Relaxed structures from a DFT study of the reaction O-SiH2(NEt2)* + N2O → O-SiH(NEt2)(OH)* + N2 (oxidant's insertion; following O-H* + SiH2(NEt2)2 → O-SiH2(NEt2)* + HNEt2; the grafted Si is bonded to one O of the surface) on α-cristobalite SiO2(101) with 4.9 single silanols per nm²

They can include metastable forms and reference structures, such as a clean host or a free molecule. Learned potentials proposed many of the starting structures, and made any amorphous part.

A slab (C4H27NO65Si33), relaxed in r2SCAN+rVV10 with the first 40 atoms held:
130
Lattice="12.8567 0 0 -2.0524 12.6918 0 0 0 27.5" pbc="T T F"
H 7.08 2.814 6
H 3.353 5.987 6
H -0.375 9.16 6
H 8.755 12.333 6
H 1.73 0.184 6.474
H 10.859 3.357 6.474
H 7.132 6.53 6.474
H 3.405 9.703 6.474
O 5.86 1.102 7.332
O 2.133 4.275 7.332
O 11.262 7.448 7.332
O 7.535 10.621 7.332
Si 6.589 2.542 7.355
Si 2.862 5.715 7.355
Si -0.866 8.888 7.355
Si 8.264 12.061 7.355
Si 2.254 0.294 7.843
O 9.266 0.518 7.774
Si 11.383 3.467 7.843
O 5.539 3.691 7.774
Si 7.656 6.64 7.843
O 1.812 6.864 7.774
Si 3.929 9.813 7.843
O 10.942 10.037 7.774
O 0 2.816 7.898
O 9.129 5.989 7.898
O 5.402 9.162 7.898
O 1.675 12.335 7.898
Si 5.232 0.017 8.345
O 2.383 1.84 8.29
Si 1.505 3.19 8.345
O 11.512 5.013 8.29
Si 10.634 6.363 8.345
O 7.785 8.186 8.29
Si 6.907 9.536 8.345
O 4.058 11.358 8.29
O 7.806 2.577 8.414
O 4.078 5.75 8.414
O 0.351 8.923 8.414
O 9.48 12.096 8.414
Si 9.102 1.72 8.844
O 10.41 2.67 8.866
Si 5.379 4.89 8.851
O 6.679 5.849 8.864
Si 1.651 8.068 8.861
O 2.956 9.019 8.862
Si 10.775 11.238 8.851
O -0.775 12.19 8.867
O 5.288 0.657 9.817
O 1.545 3.787 9.848
O 10.68 7.007 9.821
O 6.899 10.174 9.832
O 8.875 1.144 10.332
O 5.201 4.286 10.338
O 10.527 10.676 10.345
O 1.473 7.539 10.381
Si 4.618 0.373 11.25
O 9.259 5.297 11.203
O 1.804 11.639 11.2
O 0.11 2.135 11.307
Si 0.924 3.535 11.314
Si 10.023 6.724 11.261
O 5.516 8.502 11.3
Si 6.286 9.925 11.303
O 3.575 1.57 11.559
O 8.985 7.906 11.615
O -0.074 4.756 11.659
O 5.273 11.114 11.709
Si 9.409 1.333 11.843
Si 5.707 4.489 11.863
Si 1.953 7.73 11.921
Si 11.068 10.823 11.862
O 10.864 0.652 11.995
O -0.306 10.212 11.959
O 7.189 3.89 12.089
O 3.422 7.102 12.144
O 9.582 2.891 12.237
O 5.797 6.054 12.227
Si 8.734 4.263 12.342
O -1.684 12.375 12.321
O 5.772 0.422 12.378
Si 12.382 1.058 12.359
O 2.082 3.507 12.448
O 11.183 6.733 12.388
Si 4.978 7.434 12.4
O 2.048 9.281 12.374
O 7.49 9.941 12.383
Si 1.197 10.662 12.355
Si 3.435 2.663 12.746
O 8.374 0.597 12.834
O 4.679 3.687 12.821
Si -0.342 5.901 12.771
Si 8.776 9.039 12.754
O 10.073 10.003 12.843
Si 5.05 12.292 12.796
O 0.909 6.918 12.858
O 1.222 11.476 13.746
O 12.516 1.779 13.819
O 8.948 4.956 13.804
O 5.181 8.015 13.899
H 3.038 0.949 14.082
H 9.85 4.921 14.15
O 3.371 1.858 14.167
O -0.693 5.206 14.204
H 6.088 8.172 14.193
O 8.42 8.327 14.175
H 8.721 7.42 14.297
O 4.818 11.676 14.267
H -0.25 4.374 14.399
H 1.855 11.268 14.527
H 12.322 1.247 14.593
H 1.232 8.967 15.01
H 4.955 1.345 15.087
H 3.733 9.462 15.05
O 5.67 1.007 15.651
H 2.237 7.697 15.7
Si 4.1 12.158 15.655
C 1.888 8.72 15.846
C 3.089 9.65 15.909
N 2.732 11.091 15.879
H 0.805 10.981 16.693
H 5.101 12.03 16.73
H 1.295 8.741 16.761
H 3.682 9.419 16.804
H 1.55 12.566 16.751
C 1.744 11.501 16.9
C 2.171 11.256 18.341
H 2.33 10.196 18.541
H 3.095 11.788 18.575
H 1.397 11.61 19.023

A slab (C4H27NO65Si33), relaxed in r2SCAN+rVV10 with the first 40 atoms held:
130
Lattice="12.8567 0 0 -2.0524 12.6918 0 0 0 27.5" pbc="T T F"
H 7.08 2.814 6
H 3.353 5.987 6
H -0.375 9.16 6
H 8.755 12.333 6
H 1.73 0.184 6.474
H 10.859 3.357 6.474
H 7.132 6.53 6.474
H 3.405 9.703 6.474
O 5.86 1.102 7.332
O 2.133 4.275 7.332
O 11.262 7.448 7.332
O 7.535 10.621 7.332
Si 6.589 2.542 7.355
Si 2.862 5.715 7.355
Si -0.866 8.888 7.355
Si 8.264 12.061 7.355
Si 2.254 0.294 7.843
O 9.266 0.518 7.774
Si 11.383 3.467 7.843
O 5.539 3.691 7.774
Si 7.656 6.64 7.843
O 1.812 6.864 7.774
Si 3.929 9.813 7.843
O 10.942 10.037 7.774
O 0 2.816 7.898
O 9.129 5.989 7.898
O 5.402 9.162 7.898
O 1.675 12.335 7.898
Si 5.232 0.017 8.345
O 2.383 1.84 8.29
Si 1.505 3.19 8.345
O 11.512 5.013 8.29
Si 10.634 6.363 8.345
O 7.785 8.186 8.29
Si 6.907 9.536 8.345
O 4.058 11.358 8.29
O 7.806 2.577 8.414
O 4.078 5.75 8.414
O 0.351 8.923 8.414
O 9.48 12.096 8.414
Si 9.107 1.721 8.849
O 10.408 2.677 8.863
Si 5.376 4.888 8.854
O 6.678 5.846 8.865
Si 1.651 8.068 8.86
O 2.956 9.018 8.863
Si 10.776 11.238 8.85
O -0.775 12.19 8.865
O 5.278 0.654 9.822
O 1.532 3.829 9.826
O 10.664 7.005 9.823
O 6.9 10.164 9.834
O 8.933 1.15 10.35
O 5.183 4.283 10.34
O 10.536 10.668 10.341
O 1.465 7.542 10.379
O 0.082 2.157 11.238
O 9.172 5.356 11.216
O 1.772 11.652 11.201
Si 4.592 0.385 11.251
Si 0.87 3.574 11.269
Si 9.98 6.759 11.257
O 5.484 8.519 11.314
Si 6.264 9.937 11.298
O 3.555 1.585 11.56
O -0.144 4.783 11.609
O 8.974 7.973 11.593
O 5.259 11.15 11.656
Si 9.41 1.384 11.879
Si 5.648 4.487 11.879
Si 1.921 7.734 11.926
Si 11.058 10.858 11.862
O -0.326 10.23 12.01
O 7.132 3.9 12.129
O 10.871 0.761 12.152
O 9.535 2.953 12.241
O 5.745 6.055 12.231
O 3.388 7.113 12.17
O -1.67 12.42 12.256
O 5.74 0.423 12.392
Si 12.425 1.116 12.376
O 2.029 3.574 12.398
Si 8.671 4.311 12.357
O 11.132 6.752 12.393
Si 4.946 7.445 12.411
O 2.022 9.286 12.376
O 7.451 9.97 12.396
Si 1.187 10.675 12.366
Si 3.341 2.682 12.733
Si -0.392 5.907 12.75
Si 8.756 9.088 12.75
O 8.341 0.633 12.828
O 4.612 3.681 12.829
O 0.862 6.92 12.846
O 10.036 10.072 12.844
Si 5.037 12.304 12.767
O -0.188 1.794 13.841
O 8.892 5.004 13.819
O 1.272 11.496 13.755
O 5.166 8.022 13.91
H 3.208 0.943 14.111
O 3.015 1.894 14.122
H 0.726 1.765 14.157
H 9.797 4.967 14.157
O -0.733 5.181 14.169
H 6.074 8.19 14.192
O 8.416 8.355 14.164
O 4.85 11.631 14.222
H -0.376 4.297 14.308
H 8.715 7.445 14.273
H 1.882 11.235 14.527
H 1.115 8.996 15
H 3.649 9.282 15.121
H 5.819 0.675 15.738
H 1.98 7.655 15.742
Si 4.187 11.952 15.675
C 1.719 8.707 15.861
N 2.761 10.994 15.91
C 2.994 9.528 15.958
H 6.203 11.732 16.648
H 0.812 11.085 16.675
H 1.709 12.585 16.746
H 1.1 8.795 16.755
O 5.275 11.57 16.83
H 3.539 9.261 16.871
C 1.795 11.506 16.905
C 2.163 11.225 18.354
H 2.19 10.155 18.562
H 3.143 11.639 18.601
H 1.423 11.673 19.019
